Relaxed structures: P42/ncm AuI(001) on R-3m GeSb2Te4(0001)

5 cells of AuI(001) on 6 of GeSb2Te4(0001), with [100] along [1-210]; the film is strained by +3.5% and −0.4% in the plane and −1.4% along its normal. The learned potential PET-MAD placed the film on the substrate, for up to three pairs of terminations. DFT then relaxed up to 6 Å on each side of the interface, with the rest of the substrate held and the rest of the film rigid, and the same atoms of each slab alone.

The interface (30 Au, 12 Ge, 30 I, 24 Sb and 48 Te atoms), relaxed in r2SCAN+rVV10:
144
Lattice="4.2598 0 0 0 22.1347 0 0 0 60.48" pbc="T T F"
Te 0.002 2.46 7.225
Te 2.132 6.149 7.225
Te 0.002 9.838 7.225
Te 2.132 13.527 7.225
Te 0.002 17.216 7.225
Te 2.132 20.906 7.225
Sb 2.136 1.232 8.924
Sb 0.006 4.921 8.924
Sb 2.136 8.61 8.924
Sb 0.006 12.299 8.924
Sb 2.136 15.988 8.924
Sb 0.006 19.677 8.924
Te 0.001 0.002 10.934
Te 2.131 3.692 10.934
Te 0.001 7.381 10.934
Te 2.131 11.07 10.934
Te 0.001 14.759 10.934
Te 2.131 18.448 10.934
Ge 0 2.459 12.591
Ge 2.13 6.149 12.591
Ge 0 9.838 12.591
Ge 2.13 13.527 12.591
Ge 0 17.216 12.591
Ge 2.13 20.905 12.591
Te 2.13 1.23 14.28
Te 0 4.919 14.28
Te 2.13 8.608 14.28
Te 0 12.297 14.28
Te 2.13 15.986 14.28
Te 0 19.675 14.28
Sb 0 0 16.288
Sb 2.13 3.689 16.288
Sb 0 7.378 16.288
Sb 2.13 11.067 16.288
Sb 0 14.757 16.288
Sb 2.13 18.446 16.288
Te 0 2.459 17.988
Te 2.13 6.149 17.988
Te 0 9.838 17.988
Te 2.13 13.527 17.988
Te 0 17.216 17.988
Te 2.13 20.905 17.988
Te 2.13 1.23 20.944
Te 0 4.919 20.944
Te 2.13 8.608 20.944
Te 0 12.297 20.944
Te 2.13 15.986 20.944
Te 0 19.675 20.944
Sb 0 0 22.644
Sb 2.13 3.689 22.644
Sb 0 7.378 22.644
Sb 2.13 11.067 22.644
Sb 0 14.757 22.644
Sb 2.13 18.446 22.644
Te 0 2.459 24.652
Te 2.13 6.149 24.652
Te 0 9.838 24.652
Te 2.13 13.527 24.652
Te 0 17.216 24.652
Te 2.13 20.905 24.652
Ge 2.13 1.23 26.341
Ge 0 4.919 26.341
Ge 2.13 8.608 26.341
Ge 0 12.297 26.341
Ge 2.13 15.986 26.341
Ge 0 19.675 26.341
Te 2.119 3.68 28.002
Te 0.011 7.372 28.02
Te 2.123 11.059 28.044
Te 0.004 14.744 28.044
Te 2.122 18.43 28.017
Te 0.007 22.123 28
Sb 4.25 2.468 29.982
Sb 2.136 6.153 30.006
Sb 4.251 9.842 30.047
Sb 4.256 17.233 30.031
Sb 2.134 20.923 29.995
Sb 2.129 13.536 30.055
Te 2.098 1.226 31.683
Te 0.033 4.886 31.697
Te 2.109 8.563 31.741
Te 2.109 16.004 31.748
Te 0.024 19.703 31.708
Te 0.013 12.274 31.764
I 3.311 10.007 35.13
I 3.284 14.351 35.138
I 3.498 1.071 35.166
I 2.92 5.562 35.169
I 3.074 18.702 35.15
Au 2.174 8.94 37.249
Au 2.335 0.014 37.28
Au 4.076 6.607 37.292
Au 0.086 11.108 37.274
Au 2.216 13.289 37.296
Au 0.007 15.444 37.316
Au 2.076 17.612 37.311
Au 4.218 19.783 37.259
Au 0.144 2.172 37.354
Au 2.01 4.45 37.352
I 1.021 7.78 39.297
I 1.127 20.971 39.28
I 1.133 12.193 39.42
I 1.078 3.311 39.516
I 1.031 16.548 39.466
I 3.206 1.093 42.072
I 3.206 5.52 42.072
I 3.206 9.947 42.072
I 3.206 14.374 42.072
I 3.206 18.801 42.072
Au 2.149 2.213 44.189
Au 0.015 4.425 44.196
Au 2.149 6.64 44.189
Au 0.015 8.851 44.196
Au 2.149 11.067 44.189
Au 0.015 13.278 44.196
Au 2.149 15.494 44.189
Au 0.015 17.705 44.196
Au 2.149 19.921 44.189
Au 0.015 22.132 44.196
I 1.08 3.312 46.311
I 1.08 7.739 46.311
I 1.08 12.166 46.311
I 1.08 16.593 46.311
I 1.08 21.02 46.311
I 3.205 1.107 48.974
I 3.205 5.534 48.974
I 3.205 9.961 48.974
I 3.205 14.388 48.974
I 3.205 18.815 48.974
Au 0.02 2.214 51.105
Au 2.137 4.413 51.101
Au 0.02 6.641 51.105
Au 2.137 8.84 51.101
Au 0.02 11.068 51.105
Au 2.137 13.266 51.101
Au 0.02 15.495 51.105
Au 2.137 17.694 51.101
Au 0.02 19.922 51.105
Au 2.137 22.12 51.101
I 1.084 3.311 53.247
I 1.084 7.738 53.247
I 1.084 12.165 53.247
I 1.084 16.592 53.247
I 1.084 21.019 53.247

The strained slab of P42/ncm AuI(001) alone (30 Au and 30 I atoms), relaxed in r2SCAN+rVV10:
60
Lattice="4.2598 0 0 0 22.1347 0 0 0 32" pbc="T T F"
I 3.226 1.1 6.955
I 3.184 5.519 6.955
I 3.192 9.951 6.97
I 3.208 14.378 6.967
I 3.221 18.802 6.969
Au 2.167 0.004 9.09
Au 0.014 2.202 9.09
Au 2.133 4.419 9.089
Au 4.24 6.616 9.091
Au 2.124 8.846 9.093
Au 4.256 11.052 9.098
Au 2.145 13.281 9.098
Au 0.006 15.476 9.099
Au 2.155 17.704 9.098
Au 0.024 19.909 9.094
I 1.073 3.313 11.211
I 1.052 7.729 11.204
I 1.071 12.169 11.209
I 1.078 16.593 11.209
I 1.094 21.029 11.204
I 3.202 1.098 13.882
I 3.202 5.525 13.882
I 3.202 9.952 13.882
I 3.202 14.379 13.882
I 3.202 18.806 13.882
Au 0.011 0.003 16.006
Au 2.144 2.218 15.999
Au 0.011 4.43 16.006
Au 2.144 6.645 15.999
Au 0.011 8.857 16.006
Au 2.144 11.072 15.999
Au 0.011 13.284 16.006
Au 2.144 15.499 15.999
Au 0.011 17.711 16.006
Au 2.144 19.926 15.999
I 1.076 3.318 18.122
I 1.076 7.745 18.122
I 1.076 12.172 18.122
I 1.076 16.599 18.122
I 1.076 21.026 18.122
I 3.201 1.113 20.785
I 3.201 5.54 20.785
I 3.201 9.967 20.785
I 3.201 14.393 20.785
I 3.201 18.82 20.785
Au 0.016 2.219 22.915
Au 2.132 4.418 22.911
Au 0.016 6.646 22.915
Au 2.132 8.845 22.911
Au 0.016 11.073 22.915
Au 2.132 13.272 22.911
Au 0.016 15.5 22.915
Au 2.132 17.699 22.911
Au 0.016 19.927 22.915
Au 2.132 22.126 22.911
I 1.079 3.317 25.057
I 1.079 7.744 25.057
I 1.079 12.171 25.057
I 1.079 16.598 25.057
I 1.079 21.024 25.057
